Relaxed point defects in Ti2V3C4 (C2/m)

Each is one defect in a periodic cell, named by the atoms that it adds and removes. Nearby atoms may have rearranged, and its site needn't be the most stable one. Unless it was free, the lattice is the bulk crystal's, which may come from another functional.

One interstitial Al atom (AlC32Ti16V24), relaxed in r2SCAN with the lattice free:
73
Lattice="3.5055 5.9828 -6.3854 -7.0091 0.0375 12.8067 9.8217 0.0015 0.0003" pbc="T T T"
C 7.026 5.964 -5.777
C 9.315 4.542 -4.502
Ti 3.161 4.458 -3.878
Ti 8.021 5.97 -3.894
C 11.54 3.02 -3.207
Ti 5.248 2.955 -2.521
Ti 10.156 4.45 -2.508
Ti 5.234 5.964 -2.516
C 8.843 2.976 -1.916
C 3.967 4.482 -1.917
V 2.627 3.01 -1.32
V 7.595 1.469 -1.198
V 7.583 4.436 -1.229
V 2.641 5.996 -1.177
C 6.223 2.949 -0.654
C 1.365 1.474 -0.609
C 1.321 4.496 -0.632
C 6.224 5.935 -0.64
V 4.843 1.491 -0.025
V 9.778 2.976 0.016
V 4.864 4.452 -0.032
V 9.806 5.951 -0.014
C 8.45 1.48 0.603
C 3.521 2.98 0.62
C 8.51 4.363 0.579
C 3.505 5.972 0.612
V 7.057 0.088 1.132
V 2.194 1.5 1.131
V 7.055 2.905 1.129
V 2.188 4.457 1.112
V 7.196 5.578 1.081
C 0.951 0.011 1.883
C 5.793 1.491 1.894
C 0.935 2.973 1.889
C 5.812 4.422 1.888
C 0.909 5.964 1.897
Ti -0.363 1.477 2.475
Ti 4.515 2.989 2.494
Ti -0.343 4.458 2.485
Ti 4.475 5.927 2.523
Ti 6.575 1.495 3.92
Ti 1.73 2.997 3.904
Ti 6.625 4.516 3.882
Ti 1.701 6.004 3.884
C 5.298 0.02 4.486
C 0.411 1.49 4.452
C 5.321 3.003 4.508
C 0.442 4.488 4.485
C 5.342 5.991 4.488
V -0.845 3.011 5.224
V 4.086 4.513 5.242
V -0.812 5.953 5.257
V 4.009 1.529 5.359
C -2.225 1.501 5.758
C 2.72 3.024 5.802
C -2.175 4.496 5.754
V 1.222 1.46 6.255
V 6.344 3.039 6.36
V 1.399 4.506 6.38
V 6.301 6.004 6.405
C 0.012 2.986 7.006
C 5.023 4.628 7.003
C 4.751 1.459 7.134
V -1.376 1.483 7.541
V -1.322 4.497 7.548
V 3.788 3.43 7.682
Al 2.732 1.503 8.092
C -2.585 2.999 8.291
Ti -3.964 1.555 8.904
Ti 0.943 3.074 8.905
Ti 3.196 1.573 10.459
C -3.067 1.5 10.884
C -0.779 0.038 12.147
